Relaxed structures from a DFT study of F on O's site next to Ga on Al's site in Al2O3 (R-3c)

They can include metastable forms, forms that only their symmetry keeps from distorting, and reference structures, such as a clean host or a free molecule. Many lattices were held, and may come from another functional. Learned potentials proposed many of the starting structures, and made any amorphous part.

A supercell with the defect (75 Al, 1 F, 1 Ga and 113 O atoms, charge +1), relaxed in r2SCAN:
190
Lattice="4.7596 10.9917 -4.3321 7.1393 -9.6178 -4.3321 -11.8989 -1.374 -4.3321" pbc="T T T"
Al -0.011 -0.007 -11.072
Al -0.004 -2.746 -10.591
Al -2.379 1.373 -10.591
Al 2.352 1.37 -10.572
O -0.919 -4.125 -9.75
O 4.031 1.269 -9.765
O -3.108 2.862 -9.754
O -3.109 5.39 -9.751
O -3.107 -5.385 -9.741
O -3.108 -2.86 -9.745
O 1.65 -2.863 -9.749
O -0.732 -1.265 -9.748
O 4.029 -1.263 -9.749
O -3.305 0.004 -9.744
O 1.454 -0.006 -9.746
O 6.216 -0.004 -9.74
O -0.733 1.26 -9.745
O 1.637 2.862 -9.729
O -0.926 4.125 -9.746
Al -4.764 -5.493 -8.901
Al 0.012 -5.485 -8.919
Al -2.381 -1.375 -8.908
Al 2.378 -1.376 -8.902
Al 7.142 -1.379 -8.897
Al -4.756 2.746 -8.945
Al -0.009 2.746 -8.9
Al 4.755 2.749 -8.902
Al -2.386 6.874 -8.906
Al -4.767 -8.242 -8.419
Al -2.377 -4.125 -8.423
Al 2.389 -4.121 -8.42
Al -4.755 0.005 -8.425
Al -0.001 -0.003 -8.424
Al 4.76 -0.002 -8.417
Al 9.519 -0.004 -8.415
Al -2.368 4.132 -8.436
Al 2.372 4.118 -8.411
Al -4.762 8.248 -8.428
O -3.86 -9.631 -7.584
O -6.415 -8.354 -7.583
O -4.046 -6.752 -7.575
O 0.775 -6.732 -7.594
O -6.222 -5.487 -7.579
O -1.45 -5.515 -7.591
O 3.308 -5.496 -7.582
O -4.028 -4.232 -7.578
O 0.732 -4.236 -7.589
O 5.488 -4.231 -7.579
O -6.407 -2.622 -7.577
O -1.649 -2.642 -7.581
O 3.111 -2.635 -7.582
O 7.868 -2.637 -7.577
O -3.837 -1.369 -7.579
O 0.923 -1.376 -7.583
O 5.681 -1.373 -7.577
O 10.443 -1.375 -7.579
O -6.4 -0.08 -7.557
O -1.65 -0.116 -7.58
O 3.108 -0.109 -7.584
O 7.867 -0.111 -7.577
O -4.023 1.501 -7.581
O 0.723 1.482 -7.58
O 5.486 1.486 -7.584
O 10.241 1.483 -7.58
O -6.206 2.733 -7.56
O 3.301 2.746 -7.582
O 8.056 2.748 -7.584
O -1.463 2.751 -7.582
O -4.027 4.04 -7.604
O 0.723 4.01 -7.575
O 5.486 4.01 -7.582
O -6.409 5.605 -7.582
O -1.65 5.61 -7.581
O 3.11 5.6 -7.581
O -3.835 6.883 -7.583
O 0.926 6.859 -7.577
O -6.409 8.131 -7.582
O -1.648 8.13 -7.579
O -4.026 9.745 -7.594
O -1.77 -8.354 -7.548
Al -7.228 1.383 -6.81
Al -7.142 -6.867 -6.746
Al 2.408 -6.869 -6.728
Al -2.416 -6.842 -6.71
Al -4.751 -2.746 -6.741
Al 0.004 -2.749 -6.742
Al 4.761 -2.746 -6.736
Al 9.518 -2.745 -6.74
Al -2.366 1.367 -6.744
Al 2.374 1.372 -6.746
Al 7.138 1.374 -6.741
Al -4.761 5.529 -6.744
Al -0.001 5.492 -6.734
Al 4.759 5.497 -6.741
Al -2.387 9.597 -6.728
Al -4.773 -5.489 -6.256
Al 0.002 -5.489 -6.252
Al 4.765 -5.489 -6.254
Al -7.128 -1.376 -6.258
Al -2.371 -1.384 -6.263
Al 2.379 -1.377 -6.257
Al 7.138 -1.372 -6.251
Al -0.003 2.749 -6.258
Al 4.754 2.746 -6.26
Al -9.539 2.76 -6.26
Al -4.684 2.836 -6.342
Al -2.373 6.866 -6.255
Al 2.381 6.865 -6.252
Al 7.139 6.875 -6.26
Al 2.39 -9.625 -6.214
F -5.519 1.36 -5.451
O -7.826 2.63 -5.452
O 4.036 -9.731 -5.41
O 1.647 -8.134 -5.423
O 6.41 -8.132 -5.418
O -0.922 -6.874 -5.428
O 3.84 -6.873 -5.42
O -3.115 -5.603 -5.412
O 1.653 -5.609 -5.415
O 6.411 -5.607 -5.412
O -5.492 -4.003 -5.414
O -0.728 -4.013 -5.418
O 4.031 -4.009 -5.415
O 1.458 -2.751 -5.418
O -8.058 -2.738 -5.415
O -3.301 -2.75 -5.411
O 6.217 -2.744 -5.41
O -10.249 -1.485 -5.423
O -5.477 -1.47 -5.408
O -0.728 -1.49 -5.416
O 4.029 -1.483 -5.413
O -7.849 0.133 -5.435
O -3.104 0.103 -5.412
O 1.648 0.108 -5.418
O 6.407 0.117 -5.408
O -10.437 1.376 -5.417
O -0.926 1.372 -5.416
O 3.837 1.376 -5.412
O -3.109 2.641 -5.423
O 1.645 2.634 -5.423
O 6.407 2.637 -5.417
O -5.475 4.22 -5.427
O -0.73 4.233 -5.413
O 4.032 4.229 -5.406
O -3.301 5.496 -5.418
O 1.457 5.496 -5.412
O 6.216 5.494 -5.415
O -0.728 6.759 -5.412
O 4.032 6.755 -5.413
O 1.656 8.351 -5.407
O 6.413 8.358 -5.415
O 3.841 9.617 -5.414
Al 4.763 -8.244 -4.57
Al -2.373 -4.123 -4.568
Al 2.382 -4.121 -4.574
Al -9.549 -0.012 -4.579
Al -0.004 -0.008 -4.575
Al 4.755 0.001 -4.577
Al -2.374 4.127 -4.568
Al 2.368 4.123 -4.583
Al 4.762 8.244 -4.575
Al -4.674 -0.096 -4.497
Al 2.378 -6.867 -4.087
Al -4.758 -2.783 -4.085
Al 0.004 -2.75 -4.092
Al 4.759 -2.742 -4.09
Al -2.365 1.378 -4.092
Al 2.36 1.362 -4.109
Al -0.002 5.499 -4.087
Al 4.758 5.498 -4.091
Ga -7.227 1.365 -3.95
O 3.108 -5.383 -3.25
O 0.73 -1.262 -3.252
O -6.173 -0.041 -3.258
O -4.031 1.248 -3.262
O 0.722 1.261 -3.253
O -1.652 2.86 -3.25
O 3.068 2.86 -3.269
O 0.924 -4.123 -3.249
O -1.645 -2.867 -3.247
O 3.11 -2.854 -3.25
O -4.015 -1.296 -3.228
O -1.461 -0.005 -3.249
O 3.306 0.012 -3.248
O 0.914 4.126 -3.246
O 3.109 5.379 -3.244
Al -2.361 -1.387 -2.394
Al 2.382 -1.371 -2.412
Al -0.004 2.747 -2.408
Al -0.003 0 -1.93
